Relaxed structures: P-4m2 CdZnTe2(100) [zincblende (110)] on P-31m PbSb2O6(10-11)

4 cells of CdZnTe2(100) on 3 of PbSb2O6(10-11), with [011] along [2-1-1-3]; the film is strained by +2.7% and −3.2% in the plane and +0.3% along its normal. The learned potential PET-MAD placed the film on the substrate, for up to three pairs of terminations. DFT then relaxed up to 6 Å on each side of the interface, with the rest of the substrate held and the rest of the film rigid, and the same atoms of each slab alone.

The interface (20 Cd, 108 O, 18 Pb, 36 Sb, 40 Te and 20 Zn atoms), relaxed in r2SCAN+rVV10:
242
Lattice="2.6566 7.0566 0 -13.2832 7.0566 0 0 0 56" pbc="T T F"
O -1.534 2.981 7.041
O -9.504 10.037 7.041
O -4.191 10.037 7.041
O -8.436 7.301 7.131
O -3.123 7.301 7.131
O 2.191 7.301 7.131
O -4.271 3.649 7.73
O 1.042 3.649 7.73
O -6.927 10.706 7.73
Sb -0.001 1.946 7.757
Sb -7.971 9.003 7.757
Sb -2.657 9.003 7.757
Pb -10.367 6.233 8.077
Pb -5.054 6.233 8.077
Pb 0.26 6.233 8.077
O -11.518 8.4 8.514
O -6.205 8.4 8.514
O -0.892 8.4 8.514
Sb -2.603 3.119 8.681
Sb -10.573 10.176 8.681
Sb -5.26 10.176 8.681
O -7.32 4.975 9.122
O -2.007 4.975 9.122
O -9.977 12.031 9.122
O -1 2.139 9.433
O -8.97 9.196 9.433
O -3.656 9.196 9.433
O -9.631 6.104 10.425
O -4.318 6.104 10.425
O 0.995 6.104 10.425
O -3.32 3.312 10.554
O -11.29 10.369 10.554
O -5.976 10.369 10.554
Sb -7.963 5.131 11.003
Sb -2.65 5.131 11.003
Sb -10.62 12.188 11.003
O -12.286 6.834 11.316
O -6.972 6.834 11.316
O -1.659 6.834 11.316
Pb 0.033 2.14 11.657
Pb -7.937 9.197 11.657
Pb -2.624 9.197 11.657
O -6.321 4.439 11.905
O -1.008 4.439 11.905
O -8.978 11.496 11.905
Sb -10.627 6.14 12.186
Sb -5.313 6.14 12.186
Sb 0 6.14 12.186
O -9.986 7.979 12.627
O -4.672 7.979 12.627
O 0.641 7.979 12.627
O -8.978 5.163 12.747
O -3.664 5.163 12.747
O 1.649 5.163 12.747
O -12.275 9.117 13.951
O -6.962 9.117 13.951
O -1.649 9.117 13.951
O -11.267 6.301 14.07
O -5.954 6.301 14.07
O -0.641 6.301 14.07
Sb -10.627 8.14 14.512
Sb -5.313 8.14 14.512
Sb 0 8.14 14.512
O -1.649 2.784 14.793
O -9.619 9.841 14.793
O -4.305 9.841 14.793
Pb -7.97 5.112 15.093
Pb -2.657 5.112 15.093
Pb -10.627 12.168 15.093
O -8.978 7.439 15.394
O -3.664 7.439 15.394
O 1.649 7.439 15.394
Sb 0 2.084 15.675
Sb -7.97 9.14 15.675
Sb -2.657 9.14 15.675
O -4.672 3.923 16.116
O 0.641 3.923 16.116
O -7.329 10.979 16.116
O -11.634 8.163 16.235
O -6.321 8.163 16.235
O -1.008 8.163 16.235
O -6.962 5.061 17.44
O -1.649 5.061 17.44
O -9.619 12.117 17.44
O -0.641 2.245 17.559
O -8.611 9.302 17.559
O -3.297 9.302 17.559
Sb -5.313 4.084 18
Sb 0 4.084 18
Sb -7.97 11.14 18
O -9.619 5.785 18.281
O -4.305 5.785 18.281
O 1.008 5.785 18.281
Pb -10.627 8.112 18.582
Pb -5.313 8.112 18.582
Pb 0 8.112 18.582
O -3.664 3.383 18.883
O -11.634 10.44 18.883
O -6.321 10.44 18.883
Sb -7.97 5.084 19.163
Sb -2.657 5.084 19.163
Sb -10.627 12.141 19.163
O -12.642 6.923 19.605
O -7.329 6.923 19.605
O -2.016 6.923 19.605
O -6.321 4.107 19.724
O -1.008 4.107 19.724
O -8.978 11.164 19.724
O -1.649 1.005 20.928
O -9.619 8.061 20.928
O -4.305 8.061 20.928
O -8.611 5.245 21.047
O -3.297 5.245 21.047
O -11.267 12.302 21.047
Sb 0 0.028 21.489
Sb -7.97 7.084 21.489
Sb -2.657 7.084 21.489
O -6.965 8.799 21.725
O -1.654 8.779 21.721
O -12.273 8.772 21.783
Pb -5.321 4.061 22.069
Pb -0.034 4.067 22.085
Pb -7.967 11.11 22.065
O -6.302 6.404 22.346
O -0.994 6.383 22.345
O -11.648 6.373 22.39
Sb -5.322 8.114 22.604
Sb -0.021 8.104 22.637
Sb -10.609 8.068 22.66
O -2.051 2.889 23.023
O -4.696 9.953 23.04
O -8.953 7.14 23.221
O 1.651 7.125 23.235
O -3.655 7.16 23.225
O -10.063 9.918 23.166
O -4.338 4.119 24.325
O -6.938 11.119 24.401
O -11.354 8.2 24.525
O -5.939 8.295 24.463
O -0.741 8.306 24.468
O 1.065 4.117 24.692
Sb -2.747 3.087 24.902
Sb -5.257 10.123 24.945
Sb -10.642 10.014 25.071
O -1.558 4.667 25.16
O -7.01 4.785 25.192
O -9.606 11.717 25.336
Pb -13.229 7.028 25.41
Pb -2.887 7.064 25.54
O -1.104 2.165 25.69
O -8.968 9.33 25.848
O -3.582 9.476 25.76
Pb -7.291 7.083 25.887
Sb -5.284 4.27 26.132
Sb -7.909 10.985 26.093
Sb -0.128 3.749 26.232
O -4.98 6.195 26.213
O -3.626 3.343 26.638
O -6.324 9.917 26.603
O -11.756 9.699 26.747
O -7.59 12.452 27.216
O -0.775 4.191 27.905
Te -0.717 8.01 28.552
Zn -10.995 9.672 28.75
Te -10.958 12.274 28.71
Te -6.357 4.334 28.762
Te -8.733 8.261 28.775
Zn -9.433 5.781 28.884
Zn -0.272 5.532 29.204
Zn -2.93 8.969 29.379
Cd -1.92 1.899 30.778
Cd -4.572 5.342 30.777
Te -12.39 8.563 30.855
Cd -7.312 8.945 31.039
Te -1.865 4.686 31.113
Te -4.596 8.124 31.158
Te -7.197 11.753 31.166
Cd -9.795 12.832 31.165
Te -6.023 4.632 33.158
Te -0.708 8.219 33.159
Zn -11.305 9.186 33.198
Te -11.397 11.823 33.229
Zn -8.512 5.577 33.282
Zn -0.663 5.605 33.264
Te -8.785 8.192 33.283
Zn -3.235 9.052 33.269
Cd -1.92 1.991 35.45
Te -1.85 4.782 35.45
Cd -4.577 5.52 35.45
Te -12.477 8.31 35.45
Te -4.507 8.31 35.45
Cd -7.234 9.048 35.45
Te -7.164 11.838 35.45
Cd -9.89 12.576 35.45
Te -6.069 4.663 37.671
Zn -8.592 5.562 37.672
Zn -0.622 5.562 37.672
Te -8.726 8.192 37.671
Te -0.756 8.192 37.671
Zn -11.249 9.091 37.672
Zn -3.279 9.091 37.672
Te -11.382 11.72 37.671
Cd -1.92 1.991 39.893
Te -1.85 4.782 39.893
Cd -4.577 5.52 39.893
Te -12.477 8.31 39.893
Te -4.507 8.31 39.893
Cd -7.234 9.048 39.893
Te -7.164 11.838 39.893
Cd -9.89 12.576 39.893
Te -6.069 4.663 42.114
Zn -8.592 5.562 42.115
Zn -0.622 5.562 42.115
Te -8.726 8.192 42.114
Te -0.756 8.192 42.114
Zn -11.249 9.091 42.115
Zn -3.279 9.091 42.115
Te -11.382 11.72 42.114
Cd -1.92 1.991 44.336
Te -1.85 4.782 44.336
Cd -4.577 5.52 44.336
Te -12.477 8.31 44.336
Te -4.507 8.31 44.336
Cd -7.234 9.048 44.336
Te -7.164 11.838 44.336
Cd -9.89 12.576 44.336
Te -6.104 4.675 46.541
Te -8.761 8.203 46.541
Te -0.791 8.203 46.541
Te -11.418 11.732 46.541
Zn -8.649 5.569 46.606
Zn -0.679 5.569 46.606
Zn -11.306 9.098 46.606
Zn -3.336 9.098 46.606
Cd -1.53 2.234 48.192
Cd -4.186 5.762 48.192
Cd -6.843 9.291 48.192
Cd -9.5 12.819 48.192
Te -1.695 4.883 48.914
Te -12.321 8.411 48.914
Te -4.351 8.411 48.914
Te -7.008 11.939 48.914

The strained slab of P-4m2 CdZnTe2(100) [zincblende (110)] alone (20 Cd, 40 Te and 20 Zn atoms), relaxed in r2SCAN+rVV10:
80
Lattice="2.6566 7.0566 0 -13.2832 7.0566 0 0 0 33.6" pbc="T T F"
Te -5.944 4.715 6.617
Te -8.601 8.243 6.615
Te -0.631 8.242 6.617
Te -11.259 11.771 6.618
Zn -8.173 5.803 7.428
Zn -0.204 5.802 7.427
Zn -10.831 9.331 7.43
Zn -2.86 9.331 7.427
Cd -1.927 1.99 8.942
Cd -4.582 5.518 8.942
Cd -7.239 9.046 8.941
Cd -9.896 12.575 8.942
Te -1.841 4.783 9.162
Te -12.468 8.312 9.162
Te -4.497 8.311 9.161
Te -7.154 11.839 9.161
Te -6.024 4.705 11.267
Zn -8.547 5.601 11.347
Zn -0.577 5.6 11.347
Te -8.68 8.233 11.267
Te -0.71 8.232 11.267
Zn -11.204 9.129 11.347
Zn -3.234 9.129 11.347
Te -11.336 11.761 11.267
Cd -1.9 2.008 13.521
Te -1.83 4.799 13.521
Cd -4.557 5.537 13.521
Te -12.457 8.327 13.521
Te -4.487 8.327 13.521
Cd -7.213 9.065 13.521
Te -7.143 11.855 13.521
Cd -9.87 12.593 13.521
Te -6.049 4.68 15.742
Zn -8.572 5.579 15.743
Zn -0.602 5.579 15.743
Te -8.705 8.209 15.742
Te -0.735 8.209 15.742
Zn -11.228 9.108 15.743
Zn -3.258 9.108 15.743
Te -11.362 11.737 15.742
Cd -1.9 2.008 17.964
Te -1.83 4.799 17.964
Cd -4.557 5.537 17.964
Te -12.457 8.327 17.964
Te -4.487 8.327 17.964
Cd -7.213 9.065 17.964
Te -7.143 11.855 17.964
Cd -9.87 12.593 17.964
Te -6.049 4.68 20.185
Zn -8.572 5.579 20.185
Zn -0.602 5.579 20.185
Te -8.705 8.209 20.185
Te -0.735 8.209 20.185
Zn -11.228 9.108 20.185
Zn -3.258 9.108 20.185
Te -11.362 11.737 20.185
Cd -1.9 2.008 22.406
Te -1.83 4.799 22.406
Cd -4.557 5.537 22.406
Te -12.457 8.327 22.406
Te -4.487 8.327 22.406
Cd -7.213 9.065 22.406
Te -7.143 11.855 22.406
Cd -9.87 12.593 22.406
Te -6.084 4.692 24.612
Te -8.741 8.22 24.612
Te -0.771 8.22 24.612
Te -11.397 11.749 24.612
Zn -8.629 5.586 24.677
Zn -0.659 5.586 24.677
Zn -11.285 9.114 24.677
Zn -3.315 9.114 24.677
Cd -1.509 2.251 26.262
Cd -4.166 5.779 26.262
Cd -6.823 9.307 26.262
Cd -9.479 12.836 26.262
Te -1.675 4.899 26.985
Te -12.301 8.428 26.985
Te -4.331 8.428 26.985
Te -6.988 11.956 26.985

The interface (20 Cd, 108 O, 18 Pb, 36 Sb, 40 Te and 20 Zn atoms), relaxed in r2SCAN+rVV10:
242
Lattice="2.6566 7.0566 0 -13.2832 7.0566 0 0 0 56" pbc="T T F"
O -1.534 2.981 7.08
O -9.504 10.037 7.08
O -4.191 10.037 7.08
O -8.436 7.301 7.17
O -3.123 7.301 7.17
O 2.191 7.301 7.17
Sb -0.001 1.946 7.795
O -4.271 3.649 7.769
O 1.042 3.649 7.769
Sb -7.971 9.003 7.795
Sb -2.657 9.003 7.795
O -6.927 10.706 7.769
Pb -10.367 6.233 8.115
Pb -5.054 6.233 8.115
Pb 0.26 6.233 8.115
O -11.518 8.4 8.553
O -6.205 8.4 8.553
O -0.892 8.4 8.553
Sb -2.603 3.119 8.72
Sb -10.573 10.176 8.72
Sb -5.26 10.176 8.72
O -7.32 4.975 9.161
O -2.007 4.975 9.161
O -9.977 12.031 9.161
O -1 2.139 9.472
O -8.97 9.196 9.472
O -3.656 9.196 9.472
O -9.631 6.104 10.463
O -4.318 6.104 10.463
O 0.995 6.104 10.463
O -3.32 3.312 10.592
O -11.29 10.369 10.592
O -5.976 10.369 10.592
Sb -7.963 5.131 11.041
Sb -2.65 5.131 11.041
Sb -10.62 12.188 11.041
O -12.286 6.834 11.354
O -6.972 6.834 11.354
O -1.659 6.834 11.354
Pb 0.033 2.14 11.696
Pb -7.937 9.197 11.696
Pb -2.624 9.197 11.696
O -6.321 4.439 11.944
O -1.008 4.439 11.944
O -8.978 11.496 11.944
Sb -10.627 6.14 12.225
Sb -5.313 6.14 12.225
Sb 0 6.14 12.225
O -9.986 7.979 12.666
O -4.672 7.979 12.666
O 0.641 7.979 12.666
O -8.978 5.163 12.785
O -3.664 5.163 12.785
O 1.649 5.163 12.785
O -12.275 9.117 13.99
O -6.962 9.117 13.99
O -1.649 9.117 13.99
O -11.267 6.301 14.109
O -5.954 6.301 14.109
O -0.641 6.301 14.109
Sb -10.627 8.14 14.55
Sb -5.313 8.14 14.55
Sb 0 8.14 14.55
O -1.649 2.784 14.831
O -9.619 9.841 14.831
O -4.305 9.841 14.831
Pb -7.97 5.112 15.132
Pb -2.657 5.112 15.132
Pb -10.627 12.168 15.132
O -8.978 7.439 15.432
O -3.664 7.439 15.432
O 1.649 7.439 15.432
Sb 0 2.084 15.713
Sb -7.97 9.14 15.713
Sb -2.657 9.14 15.713
O -4.672 3.923 16.155
O 0.641 3.923 16.155
O -7.329 10.979 16.155
O -11.634 8.163 16.274
O -6.321 8.163 16.274
O -1.008 8.163 16.274
O -6.962 5.061 17.478
O -1.649 5.061 17.478
O -9.619 12.117 17.478
O -0.641 2.245 17.598
O -8.611 9.302 17.598
O -3.297 9.302 17.598
Sb -5.313 4.084 18.039
Sb 0 4.084 18.039
Sb -7.97 11.14 18.039
O -9.619 5.785 18.32
O -4.305 5.785 18.32
O 1.008 5.785 18.32
Pb -10.627 8.112 18.62
Pb -5.313 8.112 18.62
Pb 0 8.112 18.62
O -3.664 3.383 18.921
O -11.634 10.44 18.921
O -6.321 10.44 18.921
Sb -7.97 5.084 19.202
Sb -2.657 5.084 19.202
Sb -10.627 12.141 19.202
O -12.642 6.923 19.643
O -7.329 6.923 19.643
O -2.016 6.923 19.643
O -6.321 4.107 19.763
O -1.008 4.107 19.763
O -8.978 11.164 19.763
O -1.649 1.005 20.967
O -9.619 8.061 20.967
O -4.305 8.061 20.967
O -8.611 5.245 21.086
O -3.297 5.245 21.086
O -11.267 12.302 21.086
Sb 0 0.028 21.528
Sb -7.97 7.084 21.528
Sb -2.657 7.084 21.528
O -12.281 8.796 21.832
O -6.984 8.775 21.781
O -1.646 8.787 21.782
Pb -5.365 4.053 22.037
Pb -8.006 11.101 22.145
Pb 0.05 4.06 22.172
O -6.297 6.365 22.345
O -1.016 6.4 22.426
O -11.642 6.417 22.451
Sb -5.334 8.072 22.647
Sb -10.622 8.125 22.734
Sb -0.005 8.103 22.67
O -4.765 9.933 22.991
O -1.997 2.866 23.132
O 1.622 7.105 23.243
O -10.001 9.957 23.218
O -8.962 7.132 23.282
O -3.634 7.159 23.263
O -4.211 4.221 24.33
O -7.107 10.972 24.421
O 1.009 4.005 24.539
O -5.93 8.199 24.508
O -0.694 8.298 24.54
O -11.278 8.274 24.624
Sb -5.416 10.079 24.866
Sb -2.64 3.103 24.999
O -7.041 4.726 24.988
Sb -10.623 10.095 25.154
O -1.636 4.812 25.265
Pb -2.611 7.187 25.436
Pb 2.621 7.019 25.539
O -9.68 11.822 25.505
Pb -8.12 6.953 25.647
O -3.667 9.413 25.629
O -1.024 2.4 25.899
Sb -5.386 4.046 25.887
O -8.965 9.448 26.01
Sb -0.018 4.141 26.256
Sb -7.899 11.209 26.291
O -9.924 5.938 26.375
O -3.808 3.044 26.578
O -6.226 10.087 26.645
O 0.754 5.784 26.885
O -11.653 10.21 26.892
O -5.464 5.373 27.174
Cd -11.067 11.95 28.455
Te -12.352 7.346 28.615
Te -3.853 7.813 28.689
Cd -6.321 8.897 28.693
Te -1.659 4.077 28.811
Cd -4.334 5.1 29.032
Cd -1.536 1.335 29.125
Te -8.025 10.979 29.177
Te -8.559 7.436 30.558
Zn -8.715 4.893 30.849
Zn -11.113 8.149 30.834
Te -6.086 4.029 30.896
Te -0.646 7.429 31.014
Te -11.464 10.802 30.96
Zn -0.569 4.791 31.103
Zn -3.118 8.472 31.074
Cd -7.321 8.198 32.964
Cd -4.6 4.846 33.13
Te -12.35 7.478 33.106
Te -4.503 7.622 33.139
Te -7.115 11.018 33.105
Cd -9.835 11.743 33.07
Cd -1.752 1.21 33.192
Te -1.905 4.002 33.199
Te -6.024 3.901 35.334
Zn -8.547 4.8 35.335
Zn -0.577 4.8 35.335
Te -8.681 7.429 35.334
Te -0.711 7.429 35.334
Zn -11.204 8.329 35.335
Zn -3.234 8.329 35.335
Te -11.337 10.958 35.334
Cd -1.876 1.229 37.556
Te -1.805 4.02 37.556
Cd -4.532 4.758 37.556
Te -12.432 7.548 37.556
Te -4.462 7.548 37.556
Cd -7.189 8.286 37.556
Te -7.119 11.076 37.556
Cd -9.845 11.814 37.556
Te -6.024 3.901 39.777
Zn -8.547 4.8 39.777
Zn -0.577 4.8 39.777
Te -8.681 7.429 39.777
Te -0.711 7.429 39.777
Zn -11.204 8.329 39.777
Zn -3.234 8.329 39.777
Te -11.337 10.958 39.777
Cd -1.876 1.229 41.999
Te -1.805 4.02 41.998
Cd -4.532 4.758 41.999
Te -12.432 7.548 41.998
Te -4.462 7.548 41.998
Cd -7.189 8.286 41.999
Te -7.119 11.076 41.998
Cd -9.845 11.814 41.999
Te -6.024 3.901 44.219
Zn -8.547 4.8 44.22
Zn -0.577 4.8 44.22
Te -8.681 7.429 44.219
Te -0.711 7.429 44.219
Zn -11.204 8.329 44.22
Zn -3.234 8.329 44.22
Te -11.337 10.958 44.219
Te -1.858 3.978 46.377
Te -12.485 7.507 46.377
Te -4.515 7.507 46.377
Te -7.171 11.035 46.377
Cd -1.956 1.18 46.556
Cd -4.612 4.708 46.556
Cd -7.269 8.236 46.556
Cd -9.926 11.764 46.556
Zn -8.189 5.01 48.102
Zn -0.219 5.01 48.102
Zn -10.846 8.538 48.102
Zn -2.876 8.538 48.102
Te -5.957 3.924 48.9
Te -8.614 7.452 48.9
Te -0.644 7.452 48.9
Te -11.271 10.981 48.9

The strained slab of P-4m2 CdZnTe2(100) [zincblende (110)] alone (20 Cd, 40 Te and 20 Zn atoms), relaxed in r2SCAN+rVV10:
80
Lattice="2.6566 7.0566 0 -13.2832 7.0566 0 0 0 33.6" pbc="T T F"
Te -1.62 4.119 6.619
Te -12.246 7.647 6.619
Te -4.275 7.649 6.619
Te -6.93 11.174 6.617
Cd -1.452 1.473 7.352
Cd -4.109 5.003 7.354
Cd -6.764 8.529 7.351
Cd -9.42 12.06 7.355
Zn -8.567 4.818 8.92
Zn -0.598 4.819 8.919
Zn -11.224 8.347 8.919
Zn -3.255 8.347 8.919
Te -6.028 3.921 9.005
Te -8.685 7.45 9.006
Te -0.716 7.451 9.005
Te -11.343 10.98 9.006
Cd -1.857 1.223 11.235
Te -1.789 4.02 11.18
Cd -4.513 4.752 11.235
Te -12.416 7.551 11.181
Te -4.446 7.55 11.181
Cd -7.17 8.28 11.235
Te -7.103 11.079 11.181
Cd -9.827 11.809 11.236
Te -6.049 3.917 13.417
Zn -8.572 4.816 13.418
Zn -0.602 4.816 13.418
Te -8.706 7.445 13.417
Te -0.736 7.445 13.417
Zn -11.229 8.344 13.418
Zn -3.259 8.344 13.418
Te -11.362 10.973 13.417
Cd -1.901 1.245 15.639
Te -1.83 4.035 15.639
Cd -4.557 4.773 15.639
Te -12.457 7.563 15.639
Te -4.487 7.563 15.639
Cd -7.214 8.301 15.639
Te -7.144 11.092 15.639
Cd -9.871 11.829 15.639
Te -6.049 3.917 17.86
Zn -8.572 4.816 17.86
Zn -0.602 4.816 17.86
Te -8.706 7.445 17.86
Te -0.736 7.445 17.86
Zn -11.229 8.344 17.86
Zn -3.259 8.344 17.86
Te -11.362 10.973 17.86
Cd -1.901 1.245 20.081
Te -1.83 4.035 20.081
Cd -4.557 4.773 20.081
Te -12.457 7.563 20.081
Te -4.487 7.563 20.081
Cd -7.214 8.301 20.081
Te -7.144 11.092 20.081
Cd -9.871 11.829 20.081
Te -6.049 3.917 22.302
Zn -8.572 4.816 22.303
Zn -0.602 4.816 22.303
Te -8.706 7.445 22.302
Te -0.736 7.445 22.302
Zn -11.229 8.344 22.303
Zn -3.259 8.344 22.303
Te -11.362 10.973 22.302
Te -1.883 3.994 24.46
Te -12.51 7.522 24.46
Te -4.54 7.522 24.46
Te -7.197 11.05 24.46
Cd -1.981 1.195 24.638
Cd -4.638 4.723 24.638
Cd -7.294 8.252 24.638
Cd -9.951 11.78 24.638
Zn -8.214 5.025 26.185
Zn -0.244 5.025 26.185
Zn -10.871 8.553 26.185
Zn -2.901 8.553 26.185
Te -5.982 3.939 26.983
Te -8.639 7.468 26.983
Te -0.669 7.468 26.983
Te -11.296 10.996 26.983
